Relaxed structures from a DFT study of these cases:
- pentakis(dimethylamido)tantalum adsorbed on a full inhibitor layer of acetylacetone (enol) (bound by Hacac → C5H7O2* + ½ H2; 2.5 per nm²) on bare Ru(0001)
- the reaction [C5H6O2]H* + Ta(NMe2)5 → [C5H6O2]Ta(NMe2)4* + HNMe2 (Ta(NMe2)5 = pentakis(dimethylamido)tantalum) at a full inhibitor layer of acetylacetone (enol) (bound by Hacac → C5H7O2* + ½ H2; 2.5 per nm²) on bare Ru(0001)
- the reaction Ta(NMe2)5 → C10H29N5Ta* + H* (by C-H scission; Ta(NMe2)5 = pentakis(dimethylamido)tantalum) at a full inhibitor layer of acetylacetone (enol) (bound by Hacac → C5H7O2* + ½ H2; 2.5 per nm²) on bare Ru(0001)
- the reaction Ta(NMe2)5 → Ta(NMe2)4* + NMe2* (Ta(NMe2)5 = pentakis(dimethylamido)tantalum) at a full inhibitor layer of acetylacetone (enol) (bound by Hacac → C5H7O2* + ½ H2; 2.5 per nm²) on bare Ru(0001)
- pentakis(dimethylamido)tantalum adsorbed on a full inhibitor layer of acetylacetone (enol) (bound by Hacac → C5H7O2* + ½ H2; 2.5 per nm²), less one molecule per cell, on bare Ru(0001)
- the reaction [C5H6O2]H* + Ta(NMe2)5 → [C5H6O2]Ta(NMe2)4* + HNMe2 (Ta(NMe2)5 = pentakis(dimethylamido)tantalum) at a full inhibitor layer of acetylacetone (enol) (bound by Hacac → C5H7O2* + ½ H2; 2.5 per nm²), less one molecule per cell, on bare Ru(0001)
- the reaction Ta(NMe2)5 → C10H29N5Ta* + H* (by C-H scission; Ta(NMe2)5 = pentakis(dimethylamido)tantalum) at a full inhibitor layer of acetylacetone (enol) (bound by Hacac → C5H7O2* + ½ H2; 2.5 per nm²), less one molecule per cell, on bare Ru(0001)
- the reaction Ta(NMe2)5 → Ta(NMe2)4* + NMe2* (Ta(NMe2)5 = pentakis(dimethylamido)tantalum) at a full inhibitor layer of acetylacetone (enol) (bound by Hacac → C5H7O2* + ½ H2; 2.5 per nm²), less one molecule per cell, on bare Ru(0001)

They can include metastable forms and reference structures, such as a clean host or a free molecule. Learned potentials proposed many of the starting structures, and made any amorphous part.

A slab (C15H21O6Ru100), relaxed in r2SCAN+rVV10 with the first 50 atoms held:
142
Lattice="13.485 0 0 -6.7425 11.6784 0 0 0 25" pbc="T T F"
Ru 0 1.557 6
Ru 2.697 1.557 6
Ru 5.394 1.557 6
Ru 8.091 1.557 6
Ru 10.788 1.557 6
Ru -1.349 3.893 6
Ru 1.348 3.893 6
Ru 4.045 3.893 6
Ru 6.742 3.893 6
Ru 9.439 3.893 6
Ru -2.697 6.229 6
Ru 0 6.229 6
Ru 2.697 6.229 6
Ru 5.394 6.229 6
Ru 8.091 6.229 6
Ru -4.046 8.564 6
Ru -1.349 8.564 6
Ru 1.348 8.564 6
Ru 4.045 8.564 6
Ru 6.742 8.564 6
Ru -5.394 10.9 6
Ru -2.697 10.9 6
Ru 0 10.9 6
Ru 2.697 10.9 6
Ru 5.394 10.9 6
Ru 1.348 0.779 8.126
Ru 4.045 0.779 8.126
Ru 6.742 0.779 8.126
Ru 9.439 0.779 8.126
Ru 12.136 0.779 8.126
Ru 0 3.114 8.126
Ru 2.697 3.114 8.126
Ru 5.394 3.114 8.126
Ru 8.091 3.114 8.126
Ru 10.788 3.114 8.126
Ru -1.349 5.45 8.126
Ru 1.348 5.45 8.126
Ru 4.045 5.45 8.126
Ru 6.742 5.45 8.126
Ru 9.439 5.45 8.126
Ru -2.697 7.786 8.126
Ru 0 7.786 8.126
Ru 2.697 7.786 8.126
Ru 5.394 7.786 8.126
Ru 8.091 7.786 8.126
Ru -4.046 10.121 8.126
Ru -1.349 10.121 8.126
Ru 1.348 10.121 8.126
Ru 4.045 10.121 8.126
Ru 6.742 10.121 8.126
Ru 5.391 1.561 10.25
Ru -1.345 3.892 10.247
Ru 1.353 3.896 10.241
Ru 4.044 3.896 10.244
Ru 2.707 6.22 10.246
Ru 5.397 6.226 10.238
Ru -1.354 8.568 10.247
Ru 1.352 8.572 10.247
Ru -2.705 10.905 10.249
Ru 0.012 10.912 10.242
Ru 2.714 10.904 10.226
Ru 0.002 1.555 10.255
Ru 2.693 1.554 10.251
Ru 8.099 1.551 10.261
Ru 10.786 1.552 10.252
Ru 6.748 3.895 10.251
Ru 9.439 3.898 10.256
Ru -2.71 6.229 10.25
Ru 0.008 6.218 10.258
Ru 8.091 6.242 10.264
Ru -4.053 8.56 10.259
Ru 4.044 8.558 10.274
Ru 6.743 8.567 10.279
Ru -5.4 10.899 10.251
Ru 5.383 10.904 10.259
Ru 1.335 0.804 12.293
Ru 4.015 0.812 12.282
Ru 6.69 0.78 12.295
Ru 12.169 0.77 12.294
Ru 0.015 3.083 12.288
Ru 2.704 3.067 12.283
Ru 5.373 3.093 12.267
Ru 8.089 3.109 12.32
Ru 10.839 3.105 12.278
Ru -1.333 5.433 12.27
Ru 6.747 5.424 12.28
Ru 9.477 5.424 12.349
Ru -2.655 7.78 12.295
Ru -0.011 7.788 12.252
Ru 2.673 7.805 12.304
Ru 5.377 7.774 12.328
Ru -1.354 10.139 12.26
Ru 1.305 10.102 12.316
Ru 4.071 10.13 12.291
Ru -4.034 10.154 12.315
Ru 6.695 10.155 12.303
Ru 4.086 5.374 12.431
Ru 1.299 5.454 12.361
Ru 8.066 7.83 12.428
Ru 9.496 0.803 12.461
O 6.767 0.65 14.399
C 4.808 5.808 14.43
C 2.317 6.234 14.446
O 2.568 7.546 14.402
O -2.751 7.718 14.409
C 0.774 10.063 14.445
C 1.036 11.465 14.441
C 9.395 1.718 14.458
O 8.297 2.622 14.506
H 6.872 5.084 14.53
C 3.46 5.342 14.519
C 9.799 5.532 14.512
C 0.985 5.748 14.54
C -3.84 6.951 14.462
O 5.046 7.208 14.525
C 8.212 9.007 14.474
O -4.115 9.794 14.479
C 9.121 0.32 14.559
H 7.494 2.001 14.581
H 11.026 3.158 14.615
H 4.105 7.591 14.596
C 8.355 7.598 14.577
H -3.357 9.111 14.556
H -0.258 9.806 14.7
H 6.832 10.674 14.651
H -2.689 5.233 14.83
H 0.232 6.484 14.816
H 3.288 4.343 14.907
H 1.513 9.403 14.889
H 0.844 4.765 14.978
H 9.004 4.959 14.981
H 7.536 7.045 15.017
H 3.139 11.348 14.98
C 10.602 2.289 15.139
H 5.642 3.953 15.087
C 5.908 5.012 15.064
C 7.078 9.72 15.143
H 11.39 1.539 15.201
H 6.192 9.093 15.187
H 10.326 2.628 16.145
H 6.084 5.364 16.088
H 7.399 9.977 16.16

A slab (C25H51N5O6Ru100Ta), relaxed in r2SCAN+rVV10 with the first 50 atoms held:
188
Lattice="13.485 0 0 -6.7425 11.6784 0 0 0 30" pbc="T T F"
Ru 0 1.557 6
Ru 2.697 1.557 6
Ru 5.394 1.557 6
Ru 8.091 1.557 6
Ru 10.788 1.557 6
Ru -1.349 3.893 6
Ru 1.348 3.893 6
Ru 4.045 3.893 6
Ru 6.742 3.893 6
Ru 9.439 3.893 6
Ru -2.697 6.229 6
Ru 0 6.229 6
Ru 2.697 6.229 6
Ru 5.394 6.229 6
Ru 8.091 6.229 6
Ru -4.046 8.564 6
Ru -1.349 8.564 6
Ru 1.348 8.564 6
Ru 4.045 8.564 6
Ru 6.742 8.564 6
Ru -5.394 10.9 6
Ru -2.697 10.9 6
Ru 0 10.9 6
Ru 2.697 10.9 6
Ru 5.394 10.9 6
Ru 1.348 0.779 8.126
Ru 4.045 0.779 8.126
Ru 6.742 0.779 8.126
Ru 9.439 0.779 8.126
Ru 12.136 0.779 8.126
Ru 0 3.114 8.126
Ru 2.697 3.114 8.126
Ru 5.394 3.114 8.126
Ru 8.091 3.114 8.126
Ru 10.788 3.114 8.126
Ru -1.349 5.45 8.126
Ru 1.348 5.45 8.126
Ru 4.045 5.45 8.126
Ru 6.742 5.45 8.126
Ru 9.439 5.45 8.126
Ru -2.697 7.786 8.126
Ru 0 7.786 8.126
Ru 2.697 7.786 8.126
Ru 5.394 7.786 8.126
Ru 8.091 7.786 8.126
Ru -4.046 10.121 8.126
Ru -1.349 10.121 8.126
Ru 1.348 10.121 8.126
Ru 4.045 10.121 8.126
Ru 6.742 10.121 8.126
Ru 1.354 3.895 10.243
Ru 4.042 3.892 10.243
Ru 6.743 3.89 10.245
Ru 2.706 6.219 10.246
Ru 5.391 6.222 10.236
Ru 1.35 8.571 10.247
Ru -2.709 10.898 10.244
Ru 0.006 10.915 10.242
Ru 2.713 10.911 10.228
Ru 0.002 1.556 10.253
Ru 2.691 1.556 10.256
Ru 5.394 1.558 10.251
Ru 8.096 1.551 10.263
Ru 10.787 1.556 10.253
Ru -1.346 3.896 10.25
Ru 9.441 3.898 10.258
Ru -2.706 6.234 10.259
Ru 0.005 6.221 10.26
Ru 8.092 6.234 10.263
Ru -4.047 8.562 10.257
Ru -1.356 8.567 10.255
Ru 4.042 8.557 10.274
Ru 6.737 8.565 10.271
Ru -5.392 10.894 10.251
Ru 5.386 10.908 10.253
Ru 1.338 0.777 12.305
Ru 4.015 0.788 12.292
Ru 6.696 0.77 12.312
Ru 12.181 0.765 12.298
Ru 0.016 3.086 12.29
Ru 2.7 3.066 12.285
Ru 5.377 3.091 12.269
Ru 8.082 3.117 12.317
Ru 10.841 3.113 12.286
Ru -1.336 5.438 12.277
Ru 6.739 5.416 12.269
Ru 9.454 5.444 12.347
Ru -2.679 7.811 12.338
Ru -0.018 7.796 12.258
Ru 2.669 7.8 12.305
Ru 5.38 7.771 12.324
Ru 8.08 7.827 12.343
Ru -1.379 10.136 12.263
Ru 1.331 10.104 12.303
Ru 4.079 10.131 12.287
Ru -4.045 10.164 12.291
Ru 6.718 10.157 12.295
Ru 4.085 5.366 12.438
Ru 1.294 5.452 12.365
Ru 9.506 0.811 12.457
O 6.855 0.625 14.423
C 9.438 1.822 14.438
C 4.782 5.783 14.44
C 2.288 6.202 14.446
O 2.537 7.516 14.402
O -2.824 7.791 14.437
C 1.177 11.5 14.449
O 8.302 2.673 14.505
H 11.036 3.321 14.537
C 3.434 5.314 14.517
C 0.959 5.713 14.548
C 9.619 5.665 14.509
C -3.939 7.106 14.471
O 5.021 7.181 14.547
C 1.023 10.086 14.452
C 9.23 0.418 14.573
H 7.528 2.017 14.583
H 6.845 5.085 14.582
H 4.083 7.566 14.603
C 8.268 7.811 14.566
H 6.039 9.299 14.624
H 7.376 7.193 14.656
H 0.028 9.734 14.696
H 4.241 0.3 14.794
H -2.886 5.332 14.848
H 0.199 6.446 14.815
H 3.262 4.312 14.897
H 1.824 9.495 14.882
H 0.817 4.726 14.977
H 8.802 5.134 14.989
H 3.283 11.484 14.987
C 10.634 2.451 15.085
H 5.624 3.928 15.093
C 5.874 4.991 15.094
H 2.508 0.386 15.161
H 11.443 1.725 15.165
C 8.095 9.053 15.247
H 3.55 1.792 15.439
C 6.724 9.62 15.411
H 6.785 10.709 15.431
C 3.493 0.695 15.511
H -1.674 9.927 15.791
O -4.443 9.648 15.863
H 10.354 2.819 16.082
H 6.021 5.335 16.127
H 0.473 1.667 16.276
H -0.718 8.508 16.271
H 6.322 9.285 16.374
H 5.826 0.604 16.624
C -1.301 9.358 16.64
H -2.994 8.352 16.765
N 3.759 0.244 16.864
H 2.009 1.915 17.125
H 12.398 0.058 17.216
C 0.992 1.551 17.24
H 8.707 7.43 17.151
H -0.659 9.992 17.25
C 5.013 0.81 17.33
H 4.929 1.905 17.406
N -2.447 8.892 17.433
N 0.971 0.162 17.683
H 7.073 7.389 17.808
Ta -4.203 10.59 17.773
H 0.473 2.187 17.97
H -1.426 7.136 18.041
C 6.343 11.508 18.043
C 8.124 7.609 18.053
H 5.276 0.412 18.309
H 6.238 10.455 18.285
C -1.986 7.971 18.478
N 8.28 8.959 18.555
H 8.429 6.863 18.804
H 12.76 0.426 18.907
H -2.836 7.579 19.033
H 2.905 1.479 19.205
H -1.328 8.501 19.165
N -3.517 11.11 19.585
H 6.531 8.806 19.741
C 7.599 9.053 19.837
C 3.19 0.817 20.02
H 7.677 10.058 20.252
H 4.172 1.142 20.394
H -3.156 9.219 20.415
H 8.02 8.343 20.565
C -3.017 10.27 20.65
H 2.469 0.947 20.84
H -1.948 10.447 20.841
H -3.548 10.48 21.591

A slab (C23H44N4O6Ru100Ta), relaxed in r2SCAN+rVV10 with the first 50 atoms held:
178
Lattice="13.485 0 0 -6.7425 11.6784 0 0 0 30" pbc="T T F"
Ru 0 1.557 6
Ru 2.697 1.557 6
Ru 5.394 1.557 6
Ru 8.091 1.557 6
Ru 10.788 1.557 6
Ru -1.349 3.893 6
Ru 1.348 3.893 6
Ru 4.045 3.893 6
Ru 6.742 3.893 6
Ru 9.439 3.893 6
Ru -2.697 6.229 6
Ru 0 6.229 6
Ru 2.697 6.229 6
Ru 5.394 6.229 6
Ru 8.091 6.229 6
Ru -4.046 8.564 6
Ru -1.349 8.564 6
Ru 1.348 8.564 6
Ru 4.045 8.564 6
Ru 6.742 8.564 6
Ru -5.394 10.9 6
Ru -2.697 10.9 6
Ru 0 10.9 6
Ru 2.697 10.9 6
Ru 5.394 10.9 6
Ru 1.348 0.779 8.126
Ru 4.045 0.779 8.126
Ru 6.742 0.779 8.126
Ru 9.439 0.779 8.126
Ru 12.136 0.779 8.126
Ru 0 3.114 8.126
Ru 2.697 3.114 8.126
Ru 5.394 3.114 8.126
Ru 8.091 3.114 8.126
Ru 10.788 3.114 8.126
Ru -1.349 5.45 8.126
Ru 1.348 5.45 8.126
Ru 4.045 5.45 8.126
Ru 6.742 5.45 8.126
Ru 9.439 5.45 8.126
Ru -2.697 7.786 8.126
Ru 0 7.786 8.126
Ru 2.697 7.786 8.126
Ru 5.394 7.786 8.126
Ru 8.091 7.786 8.126
Ru -4.046 10.121 8.126
Ru -1.349 10.121 8.126
Ru 1.348 10.121 8.126
Ru 4.045 10.121 8.126
Ru 6.742 10.121 8.126
Ru 5.396 1.558 10.249
Ru -1.345 3.896 10.249
Ru 1.353 3.895 10.24
Ru 4.043 3.89 10.241
Ru 6.746 3.891 10.245
Ru 2.706 6.221 10.243
Ru 5.392 6.221 10.237
Ru -2.71 10.9 10.243
Ru 0.008 10.913 10.246
Ru 2.71 10.908 10.231
Ru 8.097 1.55 10.261
Ru 0.001 1.556 10.25
Ru 2.691 1.557 10.252
Ru 10.788 1.556 10.251
Ru 9.441 3.899 10.256
Ru -2.707 6.234 10.256
Ru 0.006 6.223 10.259
Ru 8.091 6.237 10.267
Ru -4.05 8.561 10.258
Ru -1.356 8.568 10.254
Ru 1.349 8.572 10.25
Ru 4.043 8.556 10.278
Ru 6.737 8.565 10.276
Ru -5.393 10.893 10.251
Ru 5.387 10.906 10.253
Ru 1.34 0.774 12.304
Ru 4.009 0.801 12.282
Ru 6.703 0.772 12.311
Ru 12.184 0.762 12.297
Ru 0.016 3.086 12.285
Ru 2.7 3.065 12.283
Ru 5.38 3.087 12.268
Ru 8.089 3.116 12.318
Ru 10.843 3.112 12.284
Ru -1.336 5.438 12.274
Ru 6.742 5.416 12.27
Ru 9.461 5.443 12.346
Ru -2.682 7.813 12.326
Ru -0.017 7.797 12.259
Ru 2.669 7.798 12.306
Ru 5.381 7.77 12.331
Ru -1.379 10.14 12.264
Ru 1.322 10.1 12.322
Ru 4.084 10.128 12.291
Ru -4.052 10.165 12.29
Ru 6.713 10.158 12.296
Ru 4.085 5.359 12.423
Ru 1.292 5.453 12.366
Ru 8.075 7.83 12.363
Ru 9.516 0.808 12.453
O 6.907 0.649 14.413
C 9.47 1.81 14.432
C 4.763 5.74 14.432
C 2.273 6.183 14.439
O 2.538 7.496 14.401
O -2.801 7.808 14.404
O 8.338 2.666 14.501
H 11.066 3.31 14.54
C 3.41 5.281 14.499
C 0.938 5.714 14.546
C 9.677 5.662 14.5
C -3.901 7.104 14.466
O 4.998 7.135 14.54
C 1.004 10.085 14.488
C 1.204 11.495 14.456
C 9.262 0.402 14.569
H 7.564 1.999 14.574
H 6.827 5.045 14.583
H 4.053 7.519 14.593
C 8.289 7.764 14.61
H -2.82 5.342 14.83
H 0.19 6.456 14.82
H 7.433 7.109 14.752
H 0.007 9.759 14.782
H 3.228 4.276 14.869
H 1.804 9.48 14.901
H -1.917 10.87 14.895
H -3.478 11.675 14.9
H 0.784 4.726 14.971
H 8.871 5.123 14.991
H 3.316 11.47 14.982
H 4.742 0.943 15.147
C 10.664 2.44 15.085
H 5.604 3.882 15.077
C 5.852 4.946 15.088
H 5.946 8.903 15.05
H 11.472 1.714 15.169
C 8.094 9.027 15.231
H 0.354 1.218 15.297
H 6.602 10.539 15.291
C -2.496 11.672 15.375
C 6.705 9.484 15.555
H 2.041 1.524 15.691
O -4.439 9.767 15.657
C 1.045 1.439 16.126
H 10.376 2.805 16.079
H 5.989 5.281 16.125
H 0.768 2.417 16.545
H 6.565 9.395 16.641
N -2.591 11.485 16.811
H 12.388 0.164 17.138
H -3.11 8.127 17.072
H -0.586 10.894 17.106
N 0.996 0.41 17.152
H 5.855 0.947 17.261
H 9.04 7.059 17.507
Ta -4.294 10.819 17.517
C -1.309 11.634 17.471
C 13.208 0.376 17.838
C -3.792 7.861 17.881
H -0.488 1.34 18.32
N -4.575 9.01 18.308
H -1.418 11.518 18.549
H 6.457 11.281 18.61
H -3.206 7.45 18.716
H 2.192 1.804 18.897
H 7.208 7.985 19.011
C 7.987 8.673 19.369
N -3.952 11.521 19.373
C 2.704 1.26 19.689
H 3.705 1.699 19.811
H 7.501 9.57 19.758
H 8.498 8.179 20.208
H -3.218 9.76 20.25
C -3.347 10.815 20.485
H 2.164 1.418 20.633
H -2.359 11.232 20.728
H -3.959 10.906 21.394
